Relaxed surfaces of H6La6Ge10Sc4Mg6BaCa3 (P4mm)

Miller indices refer to the conventional cell with roughly a = 4.4 Å, c = 40.6 Å. A slab's termination, or an adsorbate's site, needn't be the most stable one. Unless it was free, the lattice is the bulk crystal's, which may come from another functional.

A (001) slab (1 Ba, 3 Ca, 10 Ge, 6 H, 6 La, 6 Mg and 4 Sc atoms), relaxed in r2SCAN with the first 28 atoms held:
36
Lattice="4.3553 0 0 0 4.3553 0 0 0 53.698" pbc="T T F"
Ge 2.178 2.178 12.142
Ca 0 0 13.003
Ca 2.178 2.178 15.276
Ge 0 0 16.058
Mg 2.178 0 17.801
Mg 0 2.178 17.801
Ge 2.178 2.178 19.49
La 0 0 20.73
H 2.178 0 21.879
H 0 2.178 21.879
La 2.178 2.178 23.065
Ge 0 0 24.25
Sc 2.178 0 26.108
Sc 0 2.178 26.108
Ge 0 0 27.954
La 2.178 2.178 29.183
H 2.178 0 30.374
H 0 2.178 30.374
La 0 0 31.563
Ge 2.178 2.178 32.792
Sc 2.178 0 34.638
Sc 0 2.178 34.638
Ge 2.178 2.178 36.494
La 0 0 37.686
H 2.178 0 38.865
H 0 2.178 38.865
La 2.178 2.178 40.019
Ge 0 0 41.249
Ca 2.178 2.178 7.938
Ge 0 0 8.673
Mg 2.178 0 10.436
Mg 0 2.178 10.436
Mg 2.178 0 42.946
Mg 0 2.178 42.946
Ge 2.178 2.178 44.637
Ba 0 0 45.851

A (101) slab (3 Ba, 9 Ca, 30 Ge, 18 H, 18 La, 18 Mg and 12 Sc atoms), relaxed in r2SCAN with the first 40 atoms held:
108
Lattice="4.3553 0 0 0 40.7804 0 0 0 28.6859" pbc="T T F"
H 0 7.735 12.002
La 2.178 8.883 12.125
La 0 30.252 12.23
Mg 0 11.796 12.438
H 2.178 31.394 12.353
Ge 2.178 13.489 12.62
Ge 0 33.752 12.606
Sc 2.178 35.599 12.805
Ca 2.178 17.263 13.025
Ge 0 37.435 13.002
Mg 0 19.79 13.297
H 2.178 39.841 13.26
La 0 0.243 13.387
Ge 2.178 21.481 13.478
Sc 2.178 3.299 13.716
Ca 2.178 24.597 13.813
La 0 6.33 14.041
Mg 0 27.108 14.083
H 2.178 7.502 14.167
Ge 2.178 28.786 14.263
Ge 0 9.873 14.422
H 0 31.162 14.518
Mg 2.178 11.563 14.603
La 2.178 32.341 14.645
Ba 0 14.396 14.908
Sc 0 35.367 14.97
Ge 0 17.81 15.274
La 2.178 38.424 15.298
H 0 39.608 15.425
Mg 2.178 19.557 15.462
Ge 2.178 1.232 15.684
Ca 0 22.104 15.735
Sc 0 3.067 15.881
Ge 2.178 4.913 16.079
Ge 0 25.141 16.062
Mg 2.178 26.875 16.248
H 0 7.27 16.332
La 2.178 8.418 16.456
La 0 29.787 16.561
H 2.178 30.929 16.683
Mg 0 12.427 8.043
H 2.178 31.814 8.132
La 0 31.03 8.157
Ge 2.178 14.045 8.255
Sc 2.178 36.103 8.275
Ge 0 34.198 8.41
Ca 2.178 17.329 8.844
Mg 0 20.598 8.849
Ge 0 37.931 8.818
H 2.178 40.386 9.092
La 0 0.404 9.247
Ge 2.178 21.99 9.263
Sc 2.178 3.761 9.448
Ca 2.178 24.91 9.587
Mg 0 27.74 9.698
Ge 2.178 29.265 9.755
La 0 6.954 9.881
H 2.178 7.816 9.94
Ge 0 10.324 10.071
Mg 2.178 11.941 10.159
H 0 31.69 10.299
La 2.178 32.924 10.357
Sc 0 35.859 10.542
Ba 0 14.782 10.591
Ge 0 18.244 10.781
Mg 2.178 19.992 11.005
La 2.178 38.802 10.992
H 0 40.01 11.187
Ge 2.178 1.693 11.28
Ca 0 22.527 11.435
Sc 0 3.523 11.517
Ge 0 25.666 11.564
Ge 2.178 5.392 11.689
Mg 2.178 27.402 11.85
Mg 0 11.34 16.879
Ge 0 33.283 16.994
Sc 2.178 35.146 17.166
Ge 2.178 13.039 17.26
Ca 2.178 16.684 17.307
Ge 0 36.979 17.403
H 2.178 39.44 17.499
Mg 0 19.271 17.698
La 0 40.643 17.693
Ge 2.178 20.991 17.941
Sc 2.178 2.807 18.142
Ca 2.178 24.203 18.087
La 0 5.751 18.328
H 2.178 6.962 18.386
Mg 0 26.812 18.492
Ge 2.178 28.404 18.574
H 0 30.864 18.744
La 2.178 31.721 18.796
Ge 0 9.36 18.909
Mg 2.178 10.888 18.991
Sc 0 34.914 19.237
Ge 0 17.219 19.415
La 2.178 38.26 19.438
Ba 0 13.966 19.543
H 0 39.06 19.594
Mg 2.178 18.636 19.831
Ge 2.178 0.735 19.868
Ca 0 21.807 19.881
Ge 0 24.744 20.25
Ge 2.178 4.458 20.276
Sc 0 2.558 20.408
La 2.178 7.628 20.529
H 0 6.845 20.572
Mg 2.178 26.292 20.558

A (112) slab (4 Ba, 12 Ca, 40 Ge, 24 H, 24 La, 24 Mg and 16 Sc atoms), relaxed in r2SCAN with the first 50 atoms held:
144
Lattice="6.1593 0 0 0 41.0123 0 0 0 27.9972" pbc="T T F"
La 3.08 40.791 12.024
H 1.54 30.985 12.092
H 4.619 30.985 12.092
Ge 0 0.994 12.208
Mg 1.54 11.266 12.211
Mg 4.619 11.266 12.211
Ge 3.08 21.128 12.152
Ca 0 21.979 12.281
Ca 3.08 24.226 12.622
Ge 0 24.999 12.74
Sc 1.54 35.167 12.727
Sc 4.619 35.167 12.727
Ge 0 4.654 12.764
La 3.08 5.832 12.943
La 0 8.139 13.294
Ge 3.08 28.392 13.255
Mg 1.54 19.215 13.419
Mg 4.619 19.215 13.419
La 0 29.618 13.441
H 1.54 39.384 13.367
H 4.619 39.384 13.367
Ge 3.08 9.354 13.478
La 3.08 31.927 13.792
Sc 1.54 2.587 14.008
Sc 4.619 2.587 14.008
Ge 0 12.719 13.989
Ge 0 33.099 13.97
Ba 3.08 13.852 14.162
Mg 1.54 26.492 14.524
Mg 4.619 26.492 14.524
Ge 0 36.761 14.526
H 1.54 6.766 14.643
H 4.619 6.766 14.643
Ca 0 16.471 14.559
Ge 3.08 17.247 14.677
La 3.08 37.976 14.711
H 1.54 30.523 15.136
H 4.619 30.523 15.136
La 0 40.329 15.068
Ge 0 20.666 15.197
Ge 3.08 0.531 15.253
Mg 1.54 10.804 15.256
Mg 4.619 10.804 15.256
Ca 3.08 21.516 15.326
Ca 0 23.764 15.667
Ge 3.08 4.191 15.809
Ge 3.08 24.537 15.785
Sc 1.54 34.704 15.772
Sc 4.619 34.704 15.772
La 0 5.37 15.988
Ba 3.082 14.839 7.495
Ge 0.002 13.845 7.881
Sc 3.865 3.382 8.128
Ca 0.001 17.289 8.501
Mg 1.618 27.453 8.529
Mg 4.541 27.453 8.529
Ge 6.15 37.781 8.622
Ge 3.08 17.947 8.681
H 1.635 7.546 8.867
H 4.573 7.577 8.867
La 3.075 38.86 8.899
Mg 1.457 11.905 9.092
Mg 4.708 11.905 9.093
Ca 3.08 22.254 9.123
Ge 3.065 1.15 9.191
Ge 0 21.626 9.233
La 6.139 0.176 9.262
H 1.542 31.487 9.375
H 4.616 31.488 9.375
Ca 0 24.527 9.645
Ge 3.08 25.419 9.56
Sc 1.529 35.779 9.705
Sc 4.618 35.776 9.704
Ge 3.111 5.092 9.886
La 0.01 6.392 9.925
Ge 0 28.846 10.093
La 3.091 8.552 10.245
Ge 0.005 9.901 10.343
Mg 1.538 19.626 10.27
Mg 4.623 19.626 10.27
La 3.079 30.212 10.372
H 1.523 39.798 10.451
H 4.621 39.794 10.452
Sc 1.555 3.035 10.72
La 6.158 32.327 10.77
Ge 3.082 13.182 10.868
Ge 3.077 33.674 10.867
Sc 4.612 3.056 11.018
Ba 0.002 14.389 11.132
Ca 3.081 16.869 11.447
Mg 1.539 26.955 11.458
Mg 4.62 26.955 11.458
Ge 3.077 37.238 11.521
H 1.517 7.239 11.631
H 4.652 7.241 11.63
Ge 0 17.711 11.707
La 6.158 38.422 11.784
La 3.078 7.696 16.249
Ge 0 27.931 16.259
La 3.08 29.086 16.387
H 1.561 38.91 16.373
H 4.608 38.911 16.373
Mg 1.541 18.75 16.501
Mg 4.618 18.75 16.501
Ge 6.158 8.927 16.572
La 0.001 31.428 16.717
Sc 1.529 2.117 17.003
Ge 3.081 32.593 16.97
Ge 3.079 12.162 17.241
Sc 4.635 2.126 17.287
Ba 6.158 13.309 17.478
Ca 3.079 15.889 17.463
H 1.538 6.336 17.554
H 4.61 6.336 17.555
Mg 1.539 26.035 17.69
Mg 4.621 26.035 17.69
Ge 3.084 36.187 17.661
La 0.011 37.614 17.749
Ge 0 16.723 17.775
H 1.502 30.041 18.008
H 4.659 30.041 18.008
Ge 0.026 0.053 18.107
La 3.088 39.799 18.064
Mg 1.626 10.167 18.441
Mg 4.526 10.166 18.436
Ge 3.079 20.201 18.38
Ca 0 21.165 18.351
Ge 0 24.052 18.737
Ge 6.153 3.971 18.817
La 3.067 4.98 18.78
Ca 3.08 23.388 18.828
Sc 1.533 34.05 18.754
Sc 4.633 34.052 18.754
La 0 7.262 19.142
H 1.543 38.539 19.129
H 4.659 38.565 19.129
Ge 3.08 27.756 19.307
La 0.001 28.673 19.267
Ge 3.072 8.123 19.507
Mg 1.542 18.226 19.477
Mg 4.617 18.226 19.477
La 3.081 30.864 19.573
Sc 0.757 1.739 19.893
Ge 0.002 32.077 19.856

A (113) slab (4 Ba, 12 Ca, 40 Ge, 24 H, 24 La, 24 Mg and 16 Sc atoms), relaxed in r2SCAN with the first 70 atoms held:
144
Lattice="6.1593 0 0 3.0796 41.5864 0 0 0 30.0425" pbc="T T F"
La 6.159 5.752 12.142
Mg 4.619 26.924 12.229
Mg 7.699 26.924 12.229
Ge 6.159 33.554 12.16
Ge 6.159 21.064 12.473
La 3.08 8.026 12.66
Ca 3.08 21.903 12.664
Ge 6.159 9.225 12.934
Sc 1.54 2.437 12.966
Sc 4.619 2.437 12.966
Ge 6.159 37.165 12.983
H 4.619 30.9 13.134
H 7.699 30.9 13.134
Ca 6.159 24.12 13.169
Ge 3.08 24.882 13.343
La 3.08 38.364 13.256
Mg 1.54 19.064 13.596
Mg 4.619 19.064 13.596
Ge 3.08 12.543 13.69
La 6.159 40.684 13.785
H 1.54 6.559 13.905
H 4.619 6.559 13.905
Ba 6.159 13.661 13.944
Ge 6.159 0.296 14.058
Ge 6.159 28.228 14.105
Sc 4.619 35.024 14.074
Sc 7.699 35.024 14.074
La 3.08 29.437 14.381
Ca 3.08 16.244 14.533
Ge 6.159 17.009 14.707
Mg 1.54 10.541 14.813
Mg 4.619 10.541 14.813
Ge 6.159 3.905 14.88
La 6.159 31.714 14.899
H 4.619 39.182 15.022
H 7.699 39.182 15.022
La 3.08 5.067 15.145
Mg 4.619 26.24 15.231
Mg 7.699 26.24 15.231
Ge 3.08 32.87 15.163
Ge 3.08 20.38 15.475
La 6.159 7.342 15.663
Ca 6.159 21.219 15.667
Ge 3.08 8.541 15.936
Sc 1.54 1.753 15.969
Sc 4.619 1.753 15.969
Ge 3.08 36.481 15.986
H 4.619 30.215 16.137
H 7.699 30.215 16.137
Ca 3.08 23.436 16.172
Ge 6.159 24.198 16.345
La 6.159 37.68 16.259
Mg 1.54 18.38 16.599
Mg 4.619 18.38 16.599
Ge 6.159 11.859 16.692
La 3.08 40 16.787
H 1.54 5.874 16.908
H 4.619 5.874 16.908
Ba 3.08 12.977 16.947
Ge 3.08 27.544 17.108
Sc 4.619 34.339 17.077
Sc 7.699 34.339 17.077
Ge 6.159 41.198 17.06
La 6.159 28.753 17.383
Ca 6.159 15.56 17.536
Ge 3.08 16.324 17.71
Mg 1.54 9.857 17.815
Mg 4.619 9.857 17.815
Ge 3.08 3.221 17.883
La 3.08 31.03 17.902
H 4.697 7.68 8.238
Mg 1.401 11.563 8.746
Mg 4.728 11.551 8.745
Ge 6.203 5.12 9.04
La 3.143 6.416 9.228
Mg 4.739 27.813 9.335
Mg 7.58 27.813 9.335
H 4.532 40.393 9.423
Ge 3.079 21.804 9.569
Ca 6.159 22.527 9.629
La 6.128 8.538 9.743
Ge 3.05 9.777 9.84
Sc 1.561 3.131 10.01
Sc 4.679 3.17 10.047
Ca 3.08 24.703 10.194
Ge 6.16 25.609 10.237
Ge 3.042 37.746 10.151
Ge 6.145 13.272 10.385
La 6.087 39.083 10.372
Mg 1.619 19.787 10.519
Mg 4.539 19.787 10.519
Ba 3.069 14.431 10.646
H 1.621 7.188 10.925
La 3.112 41.282 10.933
Ge 3.124 0.919 10.964
H 4.551 7.194 10.952
Ge 3.08 29.083 11.044
Sc 7.705 35.757 11.129
Sc 4.557 35.798 11.16
Ca 6.154 16.853 11.636
La 6.16 30.075 11.558
Mg 1.533 11.231 11.743
Mg 4.608 11.226 11.741
Ge 3.078 17.683 11.656
Ge 3.089 4.564 11.853
La 3.081 32.4 12.129
H 4.647 39.843 12.084
H 7.658 39.838 12.056
H 4.655 38.525 17.983
H 7.679 38.522 17.955
La 6.194 4.534 18.076
Ge 6.158 32.192 18.182
Mg 4.609 25.537 18.326
Mg 7.709 25.537 18.325
La 2.999 6.802 18.6
Ge 6.159 19.612 18.618
Ca 3.079 20.561 18.65
Ge 6.117 7.78 18.801
Sc 1.548 1.017 18.897
Sc 4.658 0.99 18.876
Ge 6.13 35.876 19.047
H 4.586 29.536 19.113
H 7.733 29.536 19.113
La 3.047 37.078 19.105
Ge 3.079 23.436 19.211
Ca 6.159 22.789 19.274
H 1.6 5.297 19.492
Ge 3.077 11.29 19.663
Mg 1.448 17.47 19.706
Mg 4.709 17.47 19.706
La 6.231 39.28 19.663
Ge 3.11 40.644 19.884
Ge 6.159 26.984 19.974
Sc 4.612 33.637 19.993
Sc 7.696 33.626 20.006
Ba 6.156 11.797 20.449
Ca 3.077 14.589 20.383
La 3.079 28.021 20.373
Ge 6.158 15.323 20.542
H 7.79 37.974 20.61
La 6.159 30.165 20.871
Ge 3.083 31.783 20.985
H 4.467 29.033 21.821
H 7.852 29.033 21.821

A (100) slab (3 Ba, 9 Ca, 30 Ge, 18 H, 18 La, 18 Mg and 12 Sc atoms), relaxed in r2SCAN with the first 36 atoms held:
108
Lattice="4.3553 0 0 0 40.5472 0 0 0 26.6881" pbc="T T F"
La 0 1.18 12.255
Sc 2.178 4.254 12.255
La 0 7.302 12.255
H 2.178 8.481 12.255
Ge 0 10.865 12.255
Mg 2.178 12.565 12.255
Ba 0 15.414 12.255
Ge 0 18.848 12.255
Mg 2.178 20.605 12.255
Ca 0 23.166 12.255
Ge 0 26.222 12.255
Mg 2.178 27.965 12.255
La 0 30.894 12.255
H 2.178 32.043 12.255
Ge 0 34.414 12.255
Sc 2.178 36.272 12.255
Ge 0 38.118 12.255
H 2.178 40.538 12.255
Ge 2.178 2.409 14.433
Sc 0 4.254 14.433
Ge 2.178 6.11 14.433
H 0 8.481 14.433
La 2.178 9.635 14.433
Mg 0 12.565 14.433
Ge 2.178 14.268 14.433
Ca 2.178 18.064 14.433
Mg 0 20.605 14.433
Ge 2.178 22.306 14.433
Ca 2.178 25.44 14.433
Mg 0 27.965 14.433
Ge 2.178 29.653 14.433
H 0 32.043 14.433
La 2.178 33.229 14.433
Sc 0 36.272 14.433
La 2.178 39.347 14.433
H 0 40.538 14.433
Ba 0 15.421 7.603
Sc 2.178 36.275 7.699
Mg 2.178 12.17 7.811
Mg 2.178 20.121 7.801
Mg 2.178 27.623 7.782
H 2.178 0.076 8.048
Sc 2.178 4.234 7.975
Ge 0 10.729 8.006
Ge 0 26.169 8.024
H 2.178 31.955 8.048
Ge 0 34.405 8.039
Ge 0 38.144 8.041
La 0 0.894 8.122
La 0 7.496 8.102
H 2.178 8.323 8.071
Ge 0 18.687 8.063
Ca 0 23.211 8.072
La 0 31.13 8.12
Ge 2.178 14.333 9.779
Ge 2.178 22.272 9.948
Ge 2.178 29.647 9.942
Ge 2.178 2.377 10.01
Ge 2.178 6.097 10.029
Mg 0 12.593 9.968
Mg 0 20.526 10.006
Mg 0 27.983 9.994
Sc 0 36.273 9.985
Sc 0 4.236 10.051
H 0 8.507 10.148
La 2.178 9.661 10.123
Ca 2.178 17.908 10.101
Ca 2.178 25.429 10.133
La 2.178 33.307 10.101
La 2.178 39.259 10.113
H 0 32.101 10.165
H 0 40.468 10.173
H 2.178 0.056 16.515
H 2.178 8.454 16.532
H 2.178 32.015 16.544
La 0 1.268 16.575
La 0 7.219 16.597
Ba 0 15.418 16.57
Ca 0 23.157 16.582
La 0 30.865 16.566
Sc 2.178 36.288 16.639
Sc 2.178 4.254 16.702
Mg 2.178 20.593 16.731
Mg 2.178 28.014 16.675
Ge 0 34.425 16.66
Ge 0 38.146 16.68
Ge 0 10.966 16.818
Mg 2.178 12.634 16.776
Ge 0 18.834 16.765
Ge 0 26.261 16.758
Ge 2.178 2.383 18.645
Ge 2.178 6.125 18.649
H 0 8.576 18.639
La 2.178 9.41 18.589
Ca 2.178 17.786 18.63
H 0 32.2 18.62
La 2.178 33.032 18.588
La 2.178 39.633 18.566
H 0 40.45 18.639
Ge 2.178 22.389 18.688
Ca 2.178 25.363 18.652
Ge 2.178 29.788 18.69
Sc 0 36.289 18.714
Ge 2.178 14.491 18.866
Mg 0 28.344 18.866
Sc 0 4.252 18.99
Mg 0 12.978 19.037
Mg 0 20.97 18.955

A (101) slab (3 Ba, 9 Ca, 30 Ge, 18 H, 18 La, 18 Mg and 12 Sc atoms), relaxed in r2SCAN with the first 38 atoms held:
108
Lattice="4.3553 0 0 0 40.7804 0 0 0 28.5629" pbc="T T F"
Ca 2.178 25.062 12.002
La 0 6.795 12.23
Mg 0 27.573 12.272
H 2.178 7.967 12.356
Ge 2.178 29.251 12.452
Ge 0 10.338 12.611
H 0 31.627 12.707
Mg 2.178 12.028 12.792
La 2.178 32.806 12.834
Ba 0 14.861 13.097
Sc 0 35.832 13.159
Ge 0 18.275 13.463
La 2.178 38.889 13.487
H 0 40.073 13.615
Mg 2.178 20.022 13.651
Ge 2.178 1.697 13.873
Ca 0 22.569 13.925
Sc 0 3.532 14.07
Ge 2.178 5.378 14.268
Ge 0 25.606 14.251
Mg 2.178 27.34 14.437
H 0 7.735 14.521
La 2.178 8.883 14.645
La 0 30.252 14.75
H 2.178 31.394 14.873
Mg 0 11.796 14.958
Ge 2.178 13.489 15.139
Ge 0 33.752 15.126
Sc 2.178 35.599 15.324
Ca 2.178 17.263 15.545
Ge 0 37.435 15.521
Mg 0 19.79 15.816
H 2.178 39.841 15.78
La 0 0.243 15.907
Ge 2.178 21.481 15.998
Sc 2.178 3.299 16.235
Ca 2.178 24.597 16.333
La 0 6.33 16.561
Mg 0 28.211 7.987
La 0 7.46 8.201
H 2.178 8.279 8.211
Mg 2.178 12.099 8.328
Ge 2.178 29.772 8.259
Ge 0 10.649 8.379
Ba 0 15.372 8.482
H 0 32.155 8.575
La 2.178 32.96 8.693
Sc 0 36.291 8.912
Mg 2.178 20.023 9.162
Ge 0 18.568 9.281
La 2.178 39.581 9.414
H 0 40.406 9.419
Sc 0 3.867 9.572
Ge 2.178 2.083 9.717
Ge 2.178 5.774 9.82
Ca 0 23.085 9.761
Ge 0 26.077 9.922
Mg 2.178 27.716 10.009
H 0 8.238 10.301
La 2.178 9.387 10.38
Mg 0 12.306 10.518
Ge 2.178 14.047 10.522
La 0 30.603 10.473
H 2.178 31.797 10.643
Ge 0 34.22 10.736
Sc 2.178 36.064 10.965
Ge 0 37.923 11.131
Ca 2.178 17.58 11.218
Mg 0 20.199 11.4
Ge 2.178 21.941 11.532
La 0 0.757 11.632
H 2.178 40.338 11.553
Sc 2.178 3.746 11.839
H 2.178 7.521 16.639
Mg 0 27.117 16.663
Ge 2.178 28.764 16.884
H 0 31.223 16.951
Ge 0 9.979 17.15
La 2.178 32.436 17.145
Mg 2.178 11.653 17.287
Ba 0 14.419 17.384
Sc 0 35.378 17.586
La 2.178 38.359 17.79
Ge 0 17.783 17.946
H 0 39.585 17.852
Mg 2.178 19.529 18.09
Ca 0 22.087 18.217
Ge 2.178 1.248 18.252
Sc 0 3.107 18.363
Ge 2.178 4.977 18.559
H 0 7.448 18.745
La 2.178 8.344 18.755
Ge 0 25.206 18.777
Mg 2.178 26.856 18.813
La 0 30.115 18.929
H 2.178 30.904 19.048
Ge 0 33.302 19.316
Mg 0 11.762 19.597
Ge 2.178 13.251 19.559
Ca 2.178 16.541 19.696
Ge 0 37.036 19.712
Sc 2.178 35.133 19.859
H 2.178 39.554 19.964
La 0 40.406 19.968
Ge 2.178 21.093 20.231
Mg 0 19.659 20.34
Sc 2.178 3.017 20.378
Ca 2.178 24.003 20.464

A (102) slab (3 Ba, 9 Ca, 30 Ge, 18 H, 18 La, 18 Mg and 12 Sc atoms), relaxed in r2SCAN with the first 39 atoms held:
108
Lattice="4.3553 0 0 0 41.4723 0 0 0 28.4793" pbc="T T F"
La 0 39.882 12.063
H 0 29.956 12.158
Mg 0 9.998 12.325
Ca 0 20.82 12.423
La 2.178 31.115 12.407
Sc 2.178 1.415 12.709
Ge 2.178 11.663 12.683
Sc 0 34.091 13.046
Ge 0 23.807 13.065
La 0 4.395 13.349
Mg 2.178 25.512 13.431
Ca 2.178 15.374 13.48
H 2.178 5.548 13.597
La 2.178 37.097 13.692
H 0 38.261 13.942
Mg 0 17.859 14.014
La 0 28.375 14.046
Ge 0 7.879 14.097
H 2.178 29.498 14.287
Ge 2.178 19.522 14.371
Mg 2.178 9.541 14.454
Ge 2.178 40.626 14.45
Sc 0 0.958 14.838
Ge 0 31.817 14.785
Ca 2.178 22.586 15.029
Ba 0 12.326 15.053
Ge 2.178 2.773 15.228
Sc 2.178 33.634 15.176
Mg 0 25.055 15.56
Ge 0 35.438 15.563
H 0 5.09 15.726
Ge 0 15.683 15.774
Ge 2.178 26.705 15.914
La 2.178 6.219 15.968
Mg 2.178 17.402 16.143
H 2.178 37.804 16.071
La 0 38.967 16.321
H 0 29.041 16.416
Mg 0 9.083 16.583
Mg 0 11.137 8.021
H 0 30.734 7.995
Ge 2.178 12.709 8.412
Ca 0 21.844 8.37
La 2.178 32.026 8.396
Sc 2.178 2.135 8.601
Sc 0 34.953 8.764
Ge 0 24.68 8.903
Mg 2.178 26.125 8.956
Ca 2.178 15.787 9.243
La 0 5.393 9.349
H 2.178 6.279 9.456
Mg 0 18.8 9.663
La 2.178 38.07 9.666
Ge 0 8.81 9.806
H 0 38.965 9.774
Ge 2.178 20.403 9.891
La 0 29.231 9.947
H 2.178 30.295 9.938
Mg 2.178 10.416 10.06
Ge 2.178 0.019 10.226
Ge 0 32.705 10.496
Sc 0 1.839 10.611
Ba 0 13.171 10.829
Ca 2.178 23.493 10.826
Ge 2.178 3.681 10.926
Sc 2.178 34.577 10.913
Ge 0 16.6 11.297
Mg 0 25.945 11.252
Ge 0 36.344 11.253
H 0 6.06 11.539
Ge 2.178 27.595 11.515
La 2.178 7.234 11.704
Mg 2.178 18.302 11.765
H 2.178 38.721 11.865
Ca 0 19.856 16.715
La 2.178 30.191 16.678
Sc 2.178 0.475 17.047
Ge 2.178 10.712 17.204
Ge 0 22.842 17.371
Sc 0 33.161 17.379
La 0 3.396 17.541
H 2.178 4.575 17.733
Ca 2.178 14.478 17.683
Mg 2.178 24.642 17.715
La 2.178 36.105 17.883
H 0 37.288 18.068
H 2.178 28.543 18.344
Mg 0 17.046 18.419
Ge 0 6.903 18.471
La 0 27.638 18.477
Ge 2.178 18.619 18.621
Mg 2.178 8.43 18.687
Ge 2.178 39.712 18.837
Ge 0 30.985 18.927
Ca 2.178 21.657 19.103
Sc 0 0.112 19.3
Ge 2.178 1.904 19.333
Ba 0 11.495 19.543
Sc 2.178 32.695 19.65
Ge 0 34.58 19.678
Ge 0 14.73 19.813
H 0 4.252 19.899
La 2.178 5.044 19.921
Mg 0 24.402 19.895
Ge 2.178 25.815 20.096
H 2.178 36.995 20.174
La 0 37.818 20.245
Mg 2.178 16.238 20.336

A (102) slab (3 Ba, 9 Ca, 30 Ge, 18 H, 18 La, 18 Mg and 12 Sc atoms), relaxed in r2SCAN with the first 38 atoms held:
108
Lattice="4.3553 0 0 0 41.4723 0 0 0 28.4787" pbc="T T F"
H 2.178 5.548 12.062
La 2.178 37.097 12.158
H 0 38.261 12.408
Mg 0 17.859 12.48
La 0 28.375 12.512
Ge 0 7.879 12.563
Ge 2.178 19.522 12.837
H 2.178 29.498 12.753
Mg 2.178 9.541 12.92
Ge 2.178 40.626 12.916
Sc 0 0.958 13.304
Ge 0 31.817 13.251
Ba 0 12.326 13.519
Ca 2.178 22.586 13.495
Sc 2.178 33.634 13.641
Ge 2.178 2.773 13.694
Mg 0 25.055 14.026
Ge 0 35.438 14.029
H 0 5.09 14.191
Ge 0 15.683 14.24
La 2.178 6.219 14.434
Ge 2.178 26.705 14.38
H 2.178 37.804 14.537
Mg 2.178 17.402 14.609
La 0 38.967 14.787
H 0 29.041 14.882
Mg 0 9.083 15.049
Ca 0 19.906 15.147
La 2.178 30.201 15.131
Sc 2.178 0.5 15.433
Ge 2.178 10.748 15.407
Ge 0 22.892 15.789
Sc 0 33.176 15.77
La 0 3.481 16.073
Ca 2.178 14.459 16.204
Mg 2.178 24.597 16.155
H 2.178 4.633 16.321
La 2.178 36.182 16.416
La 2.178 38.241 8.233
Mg 0 18.877 8.254
H 0 39.066 8.303
Ge 0 8.727 8.424
Mg 2.178 10.155 8.573
La 0 29.543 8.552
H 2.178 30.34 8.589
Ge 2.178 20.368 8.724
Ge 2.178 0.005 8.799
Sc 0 1.887 8.829
Ba 0 13.293 8.997
Ge 0 32.681 9.147
Sc 2.178 34.475 9.179
Ca 2.178 23.229 9.349
Ge 2.178 3.593 9.55
Ge 0 36.35 9.642
Mg 0 26.116 9.745
La 2.178 6.933 10.004
Ge 0 16.539 10.031
Ge 2.178 27.651 9.959
H 0 6.022 10.141
Mg 2.178 18.13 10.215
H 2.178 38.774 10.409
La 0 39.955 10.595
Mg 0 10.049 10.742
H 0 30.002 10.743
Ca 0 20.683 10.919
La 2.178 31.202 10.938
Ge 2.178 11.855 10.952
Sc 2.178 1.423 11.1
Ge 0 23.87 11.369
Sc 0 34.117 11.434
La 0 4.388 11.802
Mg 2.178 25.56 11.83
Ca 2.178 15.285 11.854
H 0 37.346 16.614
Mg 0 16.89 16.84
La 0 27.406 16.754
H 2.178 28.57 16.932
Ge 0 7.07 17.064
Ge 2.178 39.723 17.226
Mg 2.178 8.723 17.337
Ge 2.178 18.512 17.318
Ge 0 30.923 17.548
Sc 0 0.015 17.565
Ba 0 11.442 17.714
Ca 2.178 21.766 17.718
Sc 2.178 32.76 17.869
Ge 2.178 1.892 17.98
Ge 0 34.581 18.253
Mg 0 24.306 18.382
H 0 4.292 18.542
La 2.178 5.351 18.544
Ge 2.178 25.885 18.626
H 2.178 37.103 18.705
Ge 0 14.712 18.764
La 0 37.996 18.813
Mg 2.178 16.311 18.997
H 0 28.336 19.015
La 2.178 29.205 19.126
Ca 0 19.23 19.345
Mg 0 8.561 19.658
Sc 2.178 41.116 19.713
Ge 2.178 10.046 19.782
Ge 0 22.084 19.922
Sc 0 32.465 19.878
La 0 2.556 20.085
Ca 2.178 13.124 20.223
Mg 2.178 23.587 20.379
H 2.178 3.855 20.488
